Relaxed crystal structures

Cu2InAlSe2S2 (P1), relaxed in r2SCANh:
{"group": "P1", "cell": {"a": 5.551, "b": 5.555, "c": 6.766, "alpha": 114.25, "beta": 113.85, "gamma": 89.99}, "sites": [["Cu", "1a", 0, 0, 0], ["Cu", "1a", 0.2819, 0.7795, 0.4997], ["In", "1a", 0.7437, 0.2789, 0.4995], ["Al", "1a", 0.5018, 0.542, 0.9994], ["Se", "1a", 0.1515, 0.1482, 0.7636], ["Se", "1a", 0.8853, 0.4151, 0.2358], ["S", "1a", 0.3661, 0.8811, 0.2349], ["S", "1a", 0.6175, 0.6669, 0.7637]]}

Cu16In7Al8AsSe16S16 (P1), relaxed in r2SCANh:
{"group": "P1", "cell": {"a": 12.452, "b": 12.377, "c": 11.125, "alpha": 116.7, "beta": 117.17, "gamma": 78.44}, "sites": [["Cu", "1a", 0.0002, 0.5014, 0.2515], ["Cu", "1a", 0.2544, 0.9833, 0.8577], ["Cu", "1a", 0.4924, 0.7504, 0.3653], ["Cu", "1a", 0.7468, 0.2382, 0.9776], ["Cu", "1a", -0.0006, 0.0016, 0.5008], ["Cu", "1a", 0.2482, 0.4906, 0.1029], ["Cu", "1a", 0.4973, 0.2492, 0.6189], ["Cu", "1a", 0.7482, 0.7339, 0.2319], ["Cu", "1a", 0.0034, 0.5057, 0.7564], ["Cu", "1a", 0.2459, 0.9838, 0.3477], ["Cu", "1a", 0.5095, 0.7473, 0.8689], ["Cu", "1a", 0.7526, 0.2389, 0.4803], ["Cu", "1a", -0.0014, 0.003, 0.0039], ["Cu", "1a", 0.25, 0.4892, 0.6062], ["Cu", "1a", 0.4991, 0.2523, 0.1244], ["Cu", "1a", 0.7503, 0.7334, 0.7221], ["As", "1a", 0.25, 0.7716, 0.9942], ["In", "1a", 0.7497, 0.0058, 0.1133], ["In", "1a", 0.2497, 0.2561, 0.2381], ["In", "1a", 0.7493, 0.5062, 0.3632], ["In", "1a", 0.2491, 0.7563, 0.4875], ["In", "1a", 0.7494, 0.0045, 0.6123], ["In", "1a", 0.2492, 0.2549, 0.7374], ["In", "1a", 0.7489, 0.5019, 0.8603], ["Al", "1a", 0.502, -0.0001, 0.2239], ["Al", "1a", 0.9998, 0.2521, 0.3554], ["Al", "1a", 0.4988, 0.5006, 0.4754], ["Al", "1a", 1.0034, 0.7521, 0.6092], ["Al", "1a", 0.4997, 0.0012, 0.7271], ["Al", "1a", 1.0005, 0.2489, 0.8544], ["Al", "1a", 0.4971, 0.5022, 0.9746], ["Al", "1a", 0.9923, 0.7506, 0.1057], ["Se", "1a", 0.3805, 0.1119, 0.3586], ["Se", "1a", 0.1276, 0.623, 0.7351], ["Se", "1a", 0.8846, 0.3706, 0.4951], ["Se", "1a", 0.6227, 0.8689, 0.8414], ["Se", "1a", 0.3823, 0.6157, 0.6133], ["Se", "1a", 0.1188, 0.1152, 0.9699], ["Se", "1a", 0.8832, 0.8664, 0.7416], ["Se", "1a", 0.6147, 0.3709, 0.0938], ["Se", "1a", 0.3821, 0.1158, 0.8646], ["Se", "1a", 0.1157, 0.6175, 0.2198], ["Se", "1a", 0.8825, 0.365, 0.991], ["Se", "1a", 0.6159, 0.8675, 0.3437], ["Se", "1a", 0.3712, 0.6219, 0.103], ["Se", "1a", 0.1169, 0.1174, 0.469], ["Se", "1a", 0.876, 0.8662, 0.2434], ["Se", "1a", 0.6161, 0.3667, 0.5907], ["S", "1a", 0.1191, 0.8779, 0.6179], ["S", "1a", 0.3963, 0.8802, 0.9835], ["S", "1a", 0.6167, 0.1279, 0.7386], ["S", "1a", 0.8797, 0.1368, 0.1165], ["S", "1a", 0.1173, 0.3759, 0.8656], ["S", "1a", 0.3797, 0.3845, 0.2362], ["S", "1a", 0.6196, 0.6257, 0.9908], ["S", "1a", 0.8852, 0.6332, 0.37], ["S", "1a", 0.1045, 0.8777, 0.1187], ["S", "1a", 0.3801, 0.8838, 0.4881], ["S", "1a", 0.6195, 0.1303, 0.2421], ["S", "1a", 0.8815, 0.1332, 0.6152], ["S", "1a", 0.1187, 0.3781, 0.3681], ["S", "1a", 0.3813, 0.3814, 0.7369], ["S", "1a", 0.6135, 0.6281, 0.4847], ["S", "1a", 0.8789, 0.6325, 0.8639]]}

Cu16In8Al7AsSe16S16 (P1), relaxed in r2SCANh:
{"group": "P1", "cell": {"a": 12.423, "b": 12.447, "c": 11.122, "alpha": 116.54, "beta": 116.66, "gamma": 78.44}, "sites": [["Cu", "1a", 0.0002, 0.5014, 0.2515], ["Cu", "1a", 0.2471, 0.9816, 0.8462], ["Cu", "1a", 0.4996, 0.7484, 0.3791], ["Cu", "1a", 0.7521, 0.2345, 0.9789], ["Cu", "1a", -0.0019, 0.0011, 0.4985], ["Cu", "1a", 0.2513, 0.4836, 0.1046], ["Cu", "1a", 0.5015, 0.2527, 0.6314], ["Cu", "1a", 0.7483, 0.7373, 0.2296], ["Cu", "1a", 0.0008, 0.5009, 0.7551], ["Cu", "1a", 0.2489, 0.9832, 0.3545], ["Cu", "1a", 0.4986, 0.7468, 0.8711], ["Cu", "1a", 0.7594, 0.2417, 0.4893], ["Cu", "1a", 0.0043, -0.0012, 0.0006], ["Cu", "1a", 0.25, 0.4842, 0.603], ["Cu", "1a", 0.5036, 0.2527, 0.125], ["Cu", "1a", 0.7498, 0.7353, 0.7298], ["In", "1a", 0.2441, 0.7469, 0.9825], ["In", "1a", 0.7537, 0.0087, 0.1137], ["In", "1a", 0.2517, 0.2536, 0.2394], ["In", "1a", 0.751, 0.5034, 0.3629], ["In", "1a", 0.2496, 0.7524, 0.488], ["In", "1a", 0.7521, 0.0053, 0.6176], ["In", "1a", 0.2513, 0.2536, 0.7397], ["In", "1a", 0.7506, 0.5046, 0.8649], ["As", "1a", 0.5, 0.001, 0.2224], ["Al", "1a", 1.0021, 0.2503, 0.3546], ["Al", "1a", 0.5012, 0.4969, 0.4785], ["Al", "1a", 0.999, 0.7485, 0.6028], ["Al", "1a", 0.5004, -0.0013, 0.7313], ["Al", "1a", 1.0021, 0.2496, 0.8571], ["Al", "1a", 0.5003, 0.5017, 0.9806], ["Al", "1a", 0.9991, 0.7497, 0.1059], ["Se", "1a", 0.3794, 0.1188, 0.3768], ["Se", "1a", 0.1141, 0.613, 0.7148], ["Se", "1a", 0.8873, 0.3693, 0.4946], ["Se", "1a", 0.619, 0.8677, 0.8485], ["Se", "1a", 0.3819, 0.6125, 0.6131], ["Se", "1a", 0.1215, 0.1164, 0.9713], ["Se", "1a", 0.8831, 0.8649, 0.743], ["Se", "1a", 0.6202, 0.3692, 0.0942], ["Se", "1a", 0.3824, 0.1151, 0.8685], ["Se", "1a", 0.1184, 0.6165, 0.2201], ["Se", "1a", 0.8831, 0.366, 0.9925], ["Se", "1a", 0.6195, 0.8632, 0.352], ["Se", "1a", 0.3822, 0.6155, 0.1182], ["Se", "1a", 0.1183, 0.1178, 0.4718], ["Se", "1a", 0.8799, 0.867, 0.2405], ["Se", "1a", 0.6198, 0.3665, 0.5978], ["S", "1a", 0.114, 0.8746, 0.6106], ["S", "1a", 0.3669, 0.8659, 0.9648], ["S", "1a", 0.6179, 0.1256, 0.7434], ["S", "1a", 0.8879, 0.1336, 0.1156], ["S", "1a", 0.1188, 0.3758, 0.8678], ["S", "1a", 0.3838, 0.3807, 0.2406], ["S", "1a", 0.6177, 0.6275, 0.9918], ["S", "1a", 0.8809, 0.6332, 0.3646], ["S", "1a", 0.1177, 0.8744, 0.1171], ["S", "1a", 0.3821, 0.8822, 0.4934], ["S", "1a", 0.6365, 0.146, 0.2505], ["S", "1a", 0.884, 0.133, 0.6194], ["S", "1a", 0.1188, 0.3766, 0.3657], ["S", "1a", 0.3818, 0.3843, 0.7434], ["S", "1a", 0.6191, 0.6241, 0.4927], ["S", "1a", 0.8821, 0.6332, 0.8675]]}

YCu16In7Al8Se16S16 (P1), relaxed in r2SCANh:
{"group": "P1", "cell": {"a": 12.455, "b": 12.421, "c": 11.098, "alpha": 116.54, "beta": 116.69, "gamma": 78.81}, "sites": [["Cu", "1a", 0.0002, 0.5014, 0.2515], ["Cu", "1a", 0.2512, 0.9839, 0.8537], ["Cu", "1a", 0.498, 0.7503, 0.3722], ["Cu", "1a", 0.7505, 0.2353, 0.9772], ["Cu", "1a", 0.0009, 0.0019, 0.5008], ["Cu", "1a", 0.2494, 0.4869, 0.1047], ["Cu", "1a", 0.4998, 0.2506, 0.624], ["Cu", "1a", 0.7451, 0.7352, 0.2278], ["Cu", "1a", 0.0024, 0.5054, 0.7547], ["Cu", "1a", 0.2495, 0.985, 0.3514], ["Cu", "1a", 0.5048, 0.7495, 0.8732], ["Cu", "1a", 0.7542, 0.2395, 0.4833], ["Cu", "1a", -0.0013, 0.0032, -0.0013], ["Cu", "1a", 0.2506, 0.4863, 0.6043], ["Cu", "1a", 0.4998, 0.2525, 0.1249], ["Cu", "1a", 0.7512, 0.7351, 0.7273], ["Y", "1a", 0.2509, 0.7712, 0.9991], ["In", "1a", 0.7503, 0.0064, 0.1131], ["In", "1a", 0.2501, 0.2555, 0.2387], ["In", "1a", 0.7497, 0.5044, 0.3627], ["In", "1a", 0.2496, 0.7554, 0.4883], ["In", "1a", 0.7506, 0.0052, 0.6133], ["In", "1a", 0.2499, 0.2567, 0.739], ["In", "1a", 0.7497, 0.5034, 0.8623], ["Al", "1a", 0.5063, 0.0066, 0.2322], ["Al", "1a", 1.0002, 0.2517, 0.3556], ["Al", "1a", 0.5, 0.501, 0.479], ["Al", "1a", 0.9987, 0.7483, 0.6007], ["Al", "1a", 0.4999, 0.0013, 0.7288], ["Al", "1a", 1.0005, 0.2508, 0.8548], ["Al", "1a", 0.5013, 0.498, 0.9792], ["Al", "1a", 0.9926, 0.7516, 0.1083], ["Se", "1a", 0.382, 0.115, 0.3634], ["Se", "1a", 0.1173, 0.6191, 0.7177], ["Se", "1a", 0.8842, 0.3693, 0.4943], ["Se", "1a", 0.6206, 0.8692, 0.8437], ["Se", "1a", 0.3821, 0.6169, 0.6158], ["Se", "1a", 0.1192, 0.1176, 0.9699], ["Se", "1a", 0.8823, 0.866, 0.7395], ["Se", "1a", 0.62, 0.3659, 0.0942], ["Se", "1a", 0.3815, 0.1172, 0.8651], ["Se", "1a", 0.1167, 0.6187, 0.2204], ["Se", "1a", 0.8827, 0.3662, 0.9913], ["Se", "1a", 0.6164, 0.8701, 0.3454], ["Se", "1a", 0.3841, 0.612, 0.1139], ["Se", "1a", 0.1186, 0.1191, 0.471], ["Se", "1a", 0.8756, 0.8681, 0.2443], ["Se", "1a", 0.6176, 0.3677, 0.5939], ["S", "1a", 0.1173, 0.8767, 0.6159], ["S", "1a", 0.3962, 0.8916, 0.9936], ["S", "1a", 0.6177, 0.1271, 0.74], ["S", "1a", 0.8822, 0.1353, 0.1164], ["S", "1a", 0.1177, 0.3778, 0.8669], ["S", "1a", 0.3819, 0.3835, 0.2407], ["S", "1a", 0.6175, 0.625, 0.9896], ["S", "1a", 0.8798, 0.6329, 0.3625], ["S", "1a", 0.1039, 0.8828, 0.1227], ["S", "1a", 0.3818, 0.8833, 0.49], ["S", "1a", 0.6229, 0.1333, 0.2455], ["S", "1a", 0.8832, 0.1338, 0.6167], ["S", "1a", 0.1182, 0.3771, 0.3663], ["S", "1a", 0.3827, 0.3828, 0.7397], ["S", "1a", 0.6177, 0.6271, 0.4904], ["S", "1a", 0.881, 0.6339, 0.8673]]}

Cu16In7Al8BSe16S16 (P1), relaxed in r2SCANh:
{"group": "P1", "cell": {"a": 12.249, "b": 12.339, "c": 11.012, "alpha": 116.51, "beta": 116.61, "gamma": 78.87}, "sites": [["Cu", "1a", 0.0002, 0.5014, 0.2515], ["Cu", "1a", 0.2508, 0.9763, 0.8596], ["Cu", "1a", 0.4904, 0.7511, 0.3589], ["Cu", "1a", 0.749, 0.2363, 0.9809], ["Cu", "1a", 0.0001, 0.0016, 0.4975], ["Cu", "1a", 0.252, 0.4957, 0.0975], ["Cu", "1a", 0.5014, 0.2524, 0.6268], ["Cu", "1a", 0.7614, 0.7353, 0.2317], ["Cu", "1a", 0.0096, 0.5067, 0.7523], ["Cu", "1a", 0.2488, 0.9795, 0.3346], ["Cu", "1a", 0.4866, 0.7516, 0.8794], ["Cu", "1a", 0.7457, 0.2329, 0.4694], ["Cu", "1a", 0.0123, -0.0067, 0.0044], ["Cu", "1a", 0.2464, 0.4939, 0.6167], ["Cu", "1a", 0.5002, 0.2509, 0.1249], ["Cu", "1a", 0.7428, 0.736, 0.7236], ["B", "1a", 0.2496, 0.7564, 0.988], ["In", "1a", 0.75, 0.0019, 0.11], ["In", "1a", 0.25, 0.2619, 0.2396], ["In", "1a", 0.7499, 0.5067, 0.3627], ["In", "1a", 0.2482, 0.7556, 0.4856], ["In", "1a", 0.749, 0.0058, 0.6122], ["In", "1a", 0.2503, 0.2481, 0.7336], ["In", "1a", 0.7488, 0.5063, 0.8607], ["Al", "1a", 0.4902, -0.0093, 0.2218], ["Al", "1a", 1, 0.2503, 0.353], ["Al", "1a", 0.4977, 0.5034, 0.476], ["Al", "1a", 1.0073, 0.7552, 0.6205], ["Al", "1a", 0.4978, -0.0018, 0.7284], ["Al", "1a", 0.9991, 0.2516, 0.8528], ["Al", "1a", 0.4918, 0.5098, 0.9774], ["Al", "1a", 1.0101, 0.7457, 0.0925], ["Se", "1a", 0.3815, 0.1205, 0.3661], ["Se", "1a", 0.141, 0.6419, 0.7648], ["Se", "1a", 0.883, 0.3685, 0.4927], ["Se", "1a", 0.6102, 0.8634, 0.8443], ["Se", "1a", 0.379, 0.6169, 0.6146], ["Se", "1a", 0.1186, 0.1208, 0.9717], ["Se", "1a", 0.8793, 0.8693, 0.7454], ["Se", "1a", 0.6118, 0.3746, 0.0932], ["Se", "1a", 0.3793, 0.1112, 0.8675], ["Se", "1a", 0.1176, 0.616, 0.2164], ["Se", "1a", 0.8802, 0.3681, 0.991], ["Se", "1a", 0.6216, 0.8654, 0.3419], ["Se", "1a", 0.3586, 0.6407, 0.0936], ["Se", "1a", 0.1198, 0.1126, 0.4608], ["Se", "1a", 0.8921, 0.8637, 0.2341], ["Se", "1a", 0.6164, 0.3691, 0.5903], ["S", "1a", 0.1175, 0.8798, 0.6172], ["S", "1a", 0.3549, 0.8601, 0.9897], ["S", "1a", 0.6162, 0.1269, 0.7422], ["S", "1a", 0.8855, 0.1299, 0.1126], ["S", "1a", 0.1188, 0.3758, 0.862], ["S", "1a", 0.3804, 0.3893, 0.2348], ["S", "1a", 0.6195, 0.6309, 0.9942], ["S", "1a", 0.8905, 0.6367, 0.3785], ["S", "1a", 0.144, 0.8543, 0.0913], ["S", "1a", 0.3801, 0.885, 0.4873], ["S", "1a", 0.6104, 0.1186, 0.2321], ["S", "1a", 0.8813, 0.1342, 0.6123], ["S", "1a", 0.1193, 0.3822, 0.374], ["S", "1a", 0.3812, 0.3829, 0.7402], ["S", "1a", 0.6116, 0.6311, 0.4825], ["S", "1a", 0.8813, 0.6325, 0.8574]]}

BiCu16In8Al7Se16S16 (P1), relaxed in r2SCANh:
{"group": "P1", "cell": {"a": 12.477, "b": 12.466, "c": 11.148, "alpha": 116.53, "beta": 116.64, "gamma": 78.51}, "sites": [["Cu", "1a", 0.0002, 0.5014, 0.2515], ["Cu", "1a", 0.244, 0.9826, 0.8419], ["Cu", "1a", 0.5, 0.7465, 0.384], ["Cu", "1a", 0.7532, 0.2346, 0.9808], ["Cu", "1a", -0.0047, 0.0006, 0.4989], ["Cu", "1a", 0.2528, 0.4833, 0.1064], ["Cu", "1a", 0.5023, 0.255, 0.638], ["Cu", "1a", 0.7516, 0.7342, 0.2299], ["Cu", "1a", 0.0006, 0.4998, 0.7573], ["Cu", "1a", 0.2459, 0.9825, 0.3582], ["Cu", "1a", 0.5, 0.7427, 0.8677], ["Cu", "1a", 0.7606, 0.2417, 0.4923], ["Cu", "1a", 0.0089, -0.0019, 0.0038], ["Cu", "1a", 0.25, 0.4843, 0.6053], ["Cu", "1a", 0.5029, 0.2539, 0.1224], ["Cu", "1a", 0.7507, 0.734, 0.731], ["In", "1a", 0.2423, 0.7441, 0.9815], ["In", "1a", 0.7593, 0.0073, 0.1108], ["In", "1a", 0.2482, 0.2568, 0.2419], ["In", "1a", 0.7516, 0.503, 0.3648], ["In", "1a", 0.2496, 0.7516, 0.4892], ["In", "1a", 0.7557, 0.0038, 0.625], ["In", "1a", 0.251, 0.2543, 0.7409], ["In", "1a", 0.7507, 0.5034, 0.8654], ["Bi", "1a", 0.5004, 0.0023, 0.2215], ["Al", "1a", 1.0023, 0.2508, 0.3571], ["Al", "1a", 0.5015, 0.4939, 0.4782], ["Al", "1a", 0.9993, 0.7471, 0.6041], ["Al", "1a", 0.5006, -0.0016, 0.7322], ["Al", "1a", 1.0025, 0.2493, 0.8583], ["Al", "1a", 0.5008, 0.5038, 0.9838], ["Al", "1a", 0.9999, 0.7484, 0.1073], ["Se", "1a", 0.369, 0.1286, 0.388], ["Se", "1a", 0.1129, 0.6107, 0.7149], ["Se", "1a", 0.888, 0.3696, 0.497], ["Se", "1a", 0.6194, 0.8671, 0.8488], ["Se", "1a", 0.3818, 0.6096, 0.6109], ["Se", "1a", 0.1231, 0.117, 0.9728], ["Se", "1a", 0.8869, 0.8632, 0.7484], ["Se", "1a", 0.6212, 0.3709, 0.0952], ["Se", "1a", 0.3822, 0.1147, 0.8682], ["Se", "1a", 0.1193, 0.6156, 0.2212], ["Se", "1a", 0.8837, 0.3658, 0.9934], ["Se", "1a", 0.6298, 0.8544, 0.3639], ["Se", "1a", 0.383, 0.6167, 0.1214], ["Se", "1a", 0.1155, 0.1181, 0.4749], ["Se", "1a", 0.8799, 0.8662, 0.2401], ["Se", "1a", 0.6198, 0.3643, 0.5989], ["S", "1a", 0.1115, 0.8729, 0.6078], ["S", "1a", 0.3587, 0.8562, 0.9467], ["S", "1a", 0.6186, 0.1253, 0.7456], ["S", "1a", 0.8923, 0.1344, 0.1164], ["S", "1a", 0.1195, 0.3755, 0.87], ["S", "1a", 0.3843, 0.3783, 0.2404], ["S", "1a", 0.6188, 0.6277, 0.9929], ["S", "1a", 0.8826, 0.6313, 0.3664], ["S", "1a", 0.1193, 0.8731, 0.1198], ["S", "1a", 0.3819, 0.8816, 0.495], ["S", "1a", 0.6468, 0.1524, 0.248], ["S", "1a", 0.8832, 0.1324, 0.6217], ["S", "1a", 0.1169, 0.3789, 0.3685], ["S", "1a", 0.3818, 0.3865, 0.748], ["S", "1a", 0.62, 0.6212, 0.4951], ["S", "1a", 0.8825, 0.6322, 0.8694]]}

Cu16In7Al8SbSe16S16 (P1), relaxed in r2SCANh:
{"group": "P1", "cell": {"a": 12.506, "b": 12.387, "c": 11.125, "alpha": 116.63, "beta": 117.16, "gamma": 78.2}, "sites": [["Cu", "1a", 0.0002, 0.5014, 0.2515], ["Cu", "1a", 0.2567, 0.9842, 0.8587], ["Cu", "1a", 0.4937, 0.752, 0.3671], ["Cu", "1a", 0.7465, 0.2395, 0.9778], ["Cu", "1a", 0.0007, 0.0018, 0.5021], ["Cu", "1a", 0.2483, 0.4922, 0.1036], ["Cu", "1a", 0.4972, 0.2507, 0.6192], ["Cu", "1a", 0.7449, 0.7352, 0.2307], ["Cu", "1a", 0.0013, 0.505, 0.7568], ["Cu", "1a", 0.2474, 0.987, 0.3514], ["Cu", "1a", 0.5151, 0.747, 0.8662], ["Cu", "1a", 0.7557, 0.2413, 0.4843], ["Cu", "1a", -0.0012, 0.0043, 0.0041], ["Cu", "1a", 0.2504, 0.4894, 0.6041], ["Cu", "1a", 0.4998, 0.2541, 0.1245], ["Cu", "1a", 0.7529, 0.7333, 0.7219], ["Sb", "1a", 0.2444, 0.7869, 0.9929], ["In", "1a", 0.7504, 0.0079, 0.1138], ["In", "1a", 0.2508, 0.257, 0.2382], ["In", "1a", 0.7489, 0.5067, 0.3624], ["In", "1a", 0.2499, 0.7578, 0.4886], ["In", "1a", 0.7508, 0.0059, 0.6144], ["In", "1a", 0.2496, 0.258, 0.7388], ["In", "1a", 0.7486, 0.5017, 0.8606], ["Al", "1a", 0.5078, 0.0052, 0.2276], ["Al", "1a", 1.0001, 0.2529, 0.3554], ["Al", "1a", 0.4994, 0.5015, 0.4756], ["Al", "1a", 1.0013, 0.7499, 0.6036], ["Al", "1a", 0.5006, 0.0029, 0.7275], ["Al", "1a", 1.0013, 0.2492, 0.8551], ["Al", "1a", 0.4961, 0.5044, 0.9751], ["Al", "1a", 0.9886, 0.7501, 0.1088], ["Se", "1a", 0.3818, 0.1121, 0.358], ["Se", "1a", 0.1206, 0.6176, 0.7241], ["Se", "1a", 0.8849, 0.3714, 0.4947], ["Se", "1a", 0.6268, 0.8713, 0.8412], ["Se", "1a", 0.3833, 0.6167, 0.6139], ["Se", "1a", 0.1205, 0.1152, 0.9709], ["Se", "1a", 0.8853, 0.8662, 0.7414], ["Se", "1a", 0.6146, 0.3725, 0.0936], ["Se", "1a", 0.383, 0.118, 0.8646], ["Se", "1a", 0.1162, 0.6183, 0.2221], ["Se", "1a", 0.8832, 0.365, 0.9913], ["Se", "1a", 0.6164, 0.8706, 0.3465], ["Se", "1a", 0.3718, 0.624, 0.105], ["Se", "1a", 0.1175, 0.1197, 0.4717], ["Se", "1a", 0.8732, 0.8681, 0.2459], ["Se", "1a", 0.6166, 0.3674, 0.5913], ["S", "1a", 0.1198, 0.8774, 0.6194], ["S", "1a", 0.4109, 0.8892, 0.9871], ["S", "1a", 0.617, 0.1294, 0.7389], ["S", "1a", 0.8799, 0.1383, 0.117], ["S", "1a", 0.1174, 0.3767, 0.8673], ["S", "1a", 0.3802, 0.3855, 0.2371], ["S", "1a", 0.619, 0.6258, 0.9901], ["S", "1a", 0.8823, 0.6329, 0.3657], ["S", "1a", 0.0978, 0.8822, 0.1279], ["S", "1a", 0.3809, 0.8848, 0.4894], ["S", "1a", 0.6238, 0.1356, 0.2463], ["S", "1a", 0.8829, 0.1337, 0.617], ["S", "1a", 0.119, 0.3774, 0.367], ["S", "1a", 0.3814, 0.3833, 0.7375], ["S", "1a", 0.6144, 0.6287, 0.4859], ["S", "1a", 0.8786, 0.6328, 0.8662]]}

Cu16In8Al7SbSe16S16 (P1), no spin, relaxed in r2SCANh:
{"group": "P1", "cell": {"a": 12.477, "b": 12.424, "c": 11.121, "alpha": 116.11, "beta": 116.89, "gamma": 78.44}, "sites": [["Cu", "1a", 0.0002, 0.5014, 0.2515], ["Cu", "1a", 0.2526, 0.9734, 0.8463], ["Cu", "1a", 0.5032, 0.7493, 0.3762], ["Cu", "1a", 0.7566, 0.2307, 0.9802], ["Cu", "1a", 0.0001, -0.0035, 0.4997], ["Cu", "1a", 0.2569, 0.4767, 0.1062], ["Cu", "1a", 0.5063, 0.2546, 0.6413], ["Cu", "1a", 0.7484, 0.7377, 0.2286], ["Cu", "1a", 0.004, 0.4958, 0.757], ["Cu", "1a", 0.2469, 0.9783, 0.3556], ["Cu", "1a", 0.5066, 0.7326, 0.8618], ["Cu", "1a", 0.767, 0.2408, 0.4964], ["Cu", "1a", 0.0094, -0.0067, -0.0026], ["Cu", "1a", 0.2513, 0.4813, 0.6038], ["Cu", "1a", 0.5116, 0.2445, 0.1266], ["Cu", "1a", 0.7532, 0.7304, 0.7271], ["In", "1a", 0.2458, 0.7384, 0.9799], ["In", "1a", 0.764, 0.0003, 0.1098], ["In", "1a", 0.252, 0.2531, 0.2462], ["In", "1a", 0.7542, 0.5007, 0.3633], ["In", "1a", 0.2532, 0.7481, 0.4881], ["In", "1a", 0.7509, 0.0021, 0.6127], ["In", "1a", 0.255, 0.2494, 0.7413], ["In", "1a", 0.7555, 0.4989, 0.8649], ["Sb", "1a", 0.4842, 0.016, 0.2068], ["Al", "1a", 1.0046, 0.2468, 0.3558], ["Al", "1a", 0.5053, 0.4911, 0.475], ["Al", "1a", 1.0006, 0.7449, 0.6018], ["Al", "1a", 0.5042, -0.0057, 0.7314], ["Al", "1a", 1.0077, 0.2437, 0.8596], ["Al", "1a", 0.5042, 0.4981, 0.9834], ["Al", "1a", 1.0042, 0.7435, 0.1052], ["Se", "1a", 0.3738, 0.1257, 0.3952], ["Se", "1a", 0.1143, 0.6076, 0.713], ["Se", "1a", 0.8914, 0.3668, 0.496], ["Se", "1a", 0.6239, 0.8618, 0.8477], ["Se", "1a", 0.3852, 0.6033, 0.6072], ["Se", "1a", 0.1306, 0.1113, 0.9752], ["Se", "1a", 0.8845, 0.8617, 0.74], ["Se", "1a", 0.625, 0.3641, 0.0957], ["Se", "1a", 0.3875, 0.1089, 0.8694], ["Se", "1a", 0.1239, 0.6105, 0.2206], ["Se", "1a", 0.8888, 0.3607, 0.9937], ["Se", "1a", 0.6163, 0.8688, 0.3423], ["Se", "1a", 0.3865, 0.6103, 0.1205], ["Se", "1a", 0.1189, 0.1142, 0.4751], ["Se", "1a", 0.8868, 0.8606, 0.2407], ["Se", "1a", 0.6242, 0.3617, 0.5985], ["S", "1a", 0.1176, 0.8692, 0.6101], ["S", "1a", 0.3694, 0.8442, 0.9476], ["S", "1a", 0.6222, 0.1218, 0.7455], ["S", "1a", 0.8957, 0.1291, 0.1155], ["S", "1a", 0.1233, 0.3705, 0.8696], ["S", "1a", 0.3895, 0.3706, 0.2395], ["S", "1a", 0.6237, 0.6203, 0.9921], ["S", "1a", 0.8813, 0.6323, 0.3639], ["S", "1a", 0.1222, 0.8687, 0.1162], ["S", "1a", 0.3859, 0.878, 0.494], ["S", "1a", 0.6555, 0.1413, 0.254], ["S", "1a", 0.8889, 0.1284, 0.6226], ["S", "1a", 0.1179, 0.3762, 0.3672], ["S", "1a", 0.3841, 0.3834, 0.7481], ["S", "1a", 0.6214, 0.6211, 0.4901], ["S", "1a", 0.8857, 0.6286, 0.8674]]}

Cu16In8GaAl7Se16S16 (P1), relaxed in r2SCANh:
{"group": "P1", "cell": {"a": 12.382, "b": 12.416, "c": 11.111, "alpha": 116.56, "beta": 116.67, "gamma": 78.76}, "sites": [["Cu", "1a", 0.0002, 0.5014, 0.2515], ["Cu", "1a", 0.2499, 0.9848, 0.8535], ["Cu", "1a", 0.5006, 0.7516, 0.3771], ["Cu", "1a", 0.7502, 0.2352, 0.9789], ["Cu", "1a", -0.0001, 0.0014, 0.5014], ["Cu", "1a", 0.2502, 0.4853, 0.1041], ["Cu", "1a", 0.4999, 0.2514, 0.6263], ["Cu", "1a", 0.7503, 0.7352, 0.229], ["Cu", "1a", 0.0003, 0.5015, 0.7519], ["Cu", "1a", 0.2495, 0.9852, 0.3541], ["Cu", "1a", 0.4995, 0.7509, 0.8758], ["Cu", "1a", 0.7507, 0.2355, 0.479], ["Cu", "1a", 0.0005, 0.0014, 0.0018], ["Cu", "1a", 0.2499, 0.4851, 0.6039], ["Cu", "1a", 0.5009, 0.2515, 0.1266], ["Cu", "1a", 0.75, 0.7353, 0.7292], ["In", "1a", 0.2499, 0.7545, 0.9885], ["In", "1a", 0.7497, 0.0048, 0.1137], ["In", "1a", 0.2499, 0.2546, 0.2384], ["In", "1a", 0.75, 0.5045, 0.3636], ["In", "1a", 0.2498, 0.7544, 0.4885], ["In", "1a", 0.7503, 0.0047, 0.6143], ["In", "1a", 0.2501, 0.2546, 0.7388], ["In", "1a", 0.7499, 0.5045, 0.8636], ["Ga", "1a", 0.4999, 0.0004, 0.2312], ["Al", "1a", 0.9999, 0.2504, 0.3548], ["Al", "1a", 0.5, 0.5001, 0.4799], ["Al", "1a", 0.9999, 0.7503, 0.6051], ["Al", "1a", 0.4999, 0.0004, 0.7301], ["Al", "1a", 1.0001, 0.2505, 0.8552], ["Al", "1a", 0.4999, 0.5007, 0.9802], ["Al", "1a", 0.9998, 0.7504, 0.105], ["Se", "1a", 0.3805, 0.1171, 0.3684], ["Se", "1a", 0.118, 0.6175, 0.7202], ["Se", "1a", 0.8822, 0.3667, 0.4922], ["Se", "1a", 0.618, 0.8676, 0.8454], ["Se", "1a", 0.3817, 0.6161, 0.6165], ["Se", "1a", 0.1182, 0.1176, 0.9702], ["Se", "1a", 0.8821, 0.8664, 0.7423], ["Se", "1a", 0.6183, 0.3679, 0.0952], ["Se", "1a", 0.3819, 0.1165, 0.8671], ["Se", "1a", 0.1181, 0.6176, 0.2202], ["Se", "1a", 0.8819, 0.3665, 0.992], ["Se", "1a", 0.6194, 0.8663, 0.3463], ["Se", "1a", 0.382, 0.6167, 0.1172], ["Se", "1a", 0.1179, 0.1179, 0.4705], ["Se", "1a", 0.8818, 0.8666, 0.2419], ["Se", "1a", 0.6182, 0.3675, 0.5953], ["S", "1a", 0.1174, 0.877, 0.6161], ["S", "1a", 0.3812, 0.8824, 0.9888], ["S", "1a", 0.6176, 0.1271, 0.7415], ["S", "1a", 0.8823, 0.1334, 0.1162], ["S", "1a", 0.1178, 0.3771, 0.8666], ["S", "1a", 0.3823, 0.3833, 0.2411], ["S", "1a", 0.6177, 0.6272, 0.9914], ["S", "1a", 0.8822, 0.6334, 0.3663], ["S", "1a", 0.1176, 0.8769, 0.1165], ["S", "1a", 0.3821, 0.8834, 0.4914], ["S", "1a", 0.6187, 0.1288, 0.2423], ["S", "1a", 0.8823, 0.1336, 0.6166], ["S", "1a", 0.1176, 0.3771, 0.3664], ["S", "1a", 0.3822, 0.3836, 0.7415], ["S", "1a", 0.6177, 0.6269, 0.4916], ["S", "1a", 0.8821, 0.6334, 0.8663]]}
